Relaxed point defects in NbCu3S4 (P-43m)

Each is one defect in a periodic cell, named by the atoms that it adds and removes. Nearby atoms may have rearranged, and its site needn't be the most stable one. Unless it was free, the lattice is the bulk crystal's, which may come from another functional.

One Nb vacancy (Cu24Nb7S32, net moment 1 μB), relaxed in r2SCAN+rVV10:
63
Lattice="10.8818 0 0 0 10.8818 0 10.8818 10.8818 10.8818" pbc="T T T"
Cu 2.543 0 0
Nb 5.441 0 0
Cu 8.339 0 0
Cu 0 2.541 0
Cu 5.441 2.717 0
Nb 0 5.441 0
Cu 2.717 5.441 0
Nb 5.441 5.441 0
Cu 8.165 5.441 0
Cu 5.441 8.165 0
Cu 0 8.341 0
S 1.268 1.264 1.264
S 6.789 1.323 1.323
S 4.104 4.104 1.334
S 9.557 4.091 1.322
S 1.325 6.791 1.322
S 6.778 6.778 1.334
S 4.093 9.559 1.323
S 9.614 9.618 1.264
Cu 10.882 10.882 2.541
Cu 5.441 5.441 2.72
Cu 10.882 5.441 2.717
Cu 5.441 10.882 2.717
S 6.777 4.105 4.105
S 12.215 4.102 4.102
S 4.105 6.777 4.105
S 9.548 6.779 4.102
S 6.778 9.547 4.104
S 12.207 9.56 4.091
S 4.104 12.216 4.104
S 9.557 12.204 4.091
Nb 5.441 5.441 5.441
Cu 8.163 5.441 5.441
Nb 10.882 5.441 5.441
Cu 13.6 5.441 5.441
Cu 5.441 8.162 5.441
Cu 10.882 8.165 5.441
Nb 5.441 10.882 5.441
Cu 8.165 10.882 5.441
Nb 10.882 10.882 5.441
Cu 13.599 10.882 5.441
Cu 5.441 13.602 5.441
Cu 10.882 13.599 5.441
S 6.777 6.777 6.777
S 12.215 6.779 6.779
S 14.985 9.547 6.778
S 9.557 9.56 6.791
S 6.778 12.216 6.778
S 12.207 12.204 6.791
S 9.548 14.984 6.779
S 14.986 14.987 6.777
Cu 16.323 10.882 8.165
Cu 10.882 16.323 8.165
Cu 16.323 16.323 8.162
Cu 10.882 10.882 8.341
S 17.66 14.986 9.547
S 14.985 17.66 9.547
S 12.15 9.618 9.618
S 17.671 9.559 9.559
S 20.496 12.145 9.618
S 14.975 12.205 9.559
S 12.207 14.973 9.56
S 20.439 17.673 9.56
